Relaxed surfaces of InAuZn2S4 (R-3m)

Miller indices refer to the conventional cell with roughly a = 3.8 Å, c = 40.7 Å. A slab's termination, or an adsorbate's site, needn't be the most stable one. Unless it was free, the lattice is the bulk crystal's, which may come from another functional.

A (10-14) slab (4 Au, 4 In, 16 S and 8 Zn atoms), relaxed in r2SCAN:
32
Lattice="3.8384 0 0 0 14.2382 0 0 0 25.2496" pbc="T T F"
S 0 7.255 7.058
S 1.919 10.526 7.053
Zn 1.919 8.227 7.828
Au 0 5.162 7.984
In 0 11.765 8.035
Zn 1.919 1.717 8.384
S 1.919 13.716 8.39
S 0 2.923 8.624
S 1.919 8.293 10.257
S 0 11.491 10.551
Zn 0 2.899 11
Au 1.919 6.104 10.966
In 1.919 13.209 11.01
Zn 0 9.185 11.156
S 0 0.637 11.637
S 1.919 3.939 11.757
S 0 9.264 13.493
S 1.919 12.566 13.613
Zn 1.919 4.018 14.094
Zn 1.919 10.304 14.25
In 0 14.232 14.24
Au 0 7.1 14.283
S 1.919 1.712 14.699
S 0 4.91 14.992
S 1.919 10.28 16.626
Zn 0 11.486 16.865
S 0 13.725 16.86
In 1.919 1.439 17.215
Au 1.919 8.042 17.266
Zn 0 4.976 17.422
S 0 2.678 18.197
S 1.919 5.948 18.191

A (11-20) slab (6 Au, 6 In, 24 S and 12 Zn atoms), relaxed in r2SCAN:
48
Lattice="6.6483 0 0 2.2161 13.5308 0 0 0 23.936" pbc="T T F"
S 2.023 1.296 6.918
S 6.841 12.235 6.918
S 4.277 4.458 7.072
S 4.587 9.073 7.072
Au 4.432 6.765 7.339
In 0 0 7.571
Zn 2.317 3.479 7.596
Zn 6.548 10.051 7.596
In 3.324 0 8.836
Zn 5.325 3.846 8.99
Zn 3.539 9.685 8.99
S 0.929 4.47 9.117
Au 1.108 6.765 9.108
S 7.935 9.061 9.117
S 5.421 1.467 9.194
S 3.443 12.064 9.194
S 2.163 1.397 10.907
S 6.702 12.134 10.907
S 4.271 4.468 10.997
Au 4.432 6.765 11.021
S 4.593 9.062 10.997
Zn 2.053 3.736 11.05
Zn 6.812 9.795 11.05
In 0 0 11.156
In 3.324 0 12.78
Zn 5.377 3.736 12.886
S 0.947 4.468 12.939
Au 1.108 6.765 12.915
S 7.918 9.062 12.939
Zn 3.488 9.795 12.886
S 5.487 1.397 13.029
S 3.378 12.134 13.029
S 2.097 1.467 14.742
S 6.767 12.064 14.742
S 4.253 4.47 14.819
Au 4.432 6.765 14.828
S 4.611 9.061 14.819
Zn 2.001 3.846 14.946
Zn 6.863 9.685 14.946
In 0 0 15.1
Zn 5.641 3.479 16.34
Zn 3.224 10.051 16.34
In 3.324 0 16.365
Au 1.108 6.765 16.597
S 0.953 4.458 16.864
S 7.911 9.073 16.864
S 5.348 1.296 17.018
S 3.517 12.235 17.018

A (10-17) slab (4 Au, 4 In, 16 S and 8 Zn atoms), relaxed in r2SCAN with the first 10 atoms held:
32
Lattice="3.8384 0 0 -1.9192 15.5963 0 0 0 25.8421" pbc="T T F"
Zn 1.919 10.152 11.214
Au 0 6.972 11.76
Zn 1.919 3.791 12.306
S 0 4.975 12.904
S 0 13.829 12.938
In 0 0 13.202
S 1.919 1.768 13.466
S 1.919 10.621 13.499
Zn 0 11.805 14.098
Au 1.919 8.625 14.644
S 0 10.578 6.993
In 1.919 12.123 7.564
S 0 13.999 7.566
S 1.919 7.418 7.683
Zn 0 8.564 8.172
Au 1.919 5.555 8.984
Zn 0 2.263 9.932
S 1.919 3.463 9.987
In 0 13.933 10.036
S 1.919 12.223 10.194
S 0 0.133 10.593
S 0 8.997 10.636
Zn 0 5.365 15.209
S 1.919 6.587 15.747
S 0 0.112 16.029
In 1.919 1.99 15.965
S 0 12.314 16.437
Zn 1.919 13.527 16.438
S 0 3.486 16.63
Au 0 10.293 17.56
Zn 1.919 7.786 17.689
S 0 8.337 18.765

A (11-26) slab (6 Au, 6 In, 24 S and 12 Zn atoms), relaxed in r2SCAN:
48
Lattice="6.6483 0 0 2.2161 14.0647 0 0 0 26.4991" pbc="T T F"
S 4.58 13.054 7.161
S 4.64 2.167 8.024
Zn 2.758 0.959 8.157
Au 4.45 4.321 8.833
In 5.793 11.935 8.851
S 8.119 12.736 8.956
S 4.269 6.63 9.053
Zn 5.713 0.942 9.619
Zn 6.2 7.411 9.803
S 1.275 1.661 9.873
S 6.621 9.695 9.94
Au 1.164 3.902 10.395
In 2.176 11.181 10.717
S 1.043 6.133 10.985
S 4.494 12.347 11.043
Zn 3.273 6.838 11.088
Zn 2.317 0.593 11.641
S 4.579 1.143 11.727
S 3.274 9.134 11.819
Au 4.467 3.395 12.204
In 5.523 10.381 12.301
S 4.327 5.614 12.814
S 7.712 11.79 12.896
Zn 6.578 6.159 13.037
Zn 5.61 0.049 13.462
S 6.693 8.482 13.603
S 1.214 0.595 13.685
In 2.234 9.892 14.198
Au 1.074 2.813 14.295
S 4.483 11.138 14.68
S 0.961 5.065 14.772
Zn 3.223 5.615 14.858
Zn 4.484 13.435 15.411
S 4.498 0.075 15.514
S 3.262 7.926 15.456
In 5.581 9.092 15.783
Au 4.377 2.306 16.104
S 4.265 4.547 16.626
S 7.784 10.578 16.559
Zn 8.205 12.861 16.696
Zn 6.476 5.267 16.88
S 3.487 13.643 17.447
S 6.286 7.537 17.543
In 1.963 8.338 17.648
Au 1.09 1.887 17.666
Zn 2.782 5.249 18.342
S 0.9 4.041 18.475
S 3.176 7.219 19.338
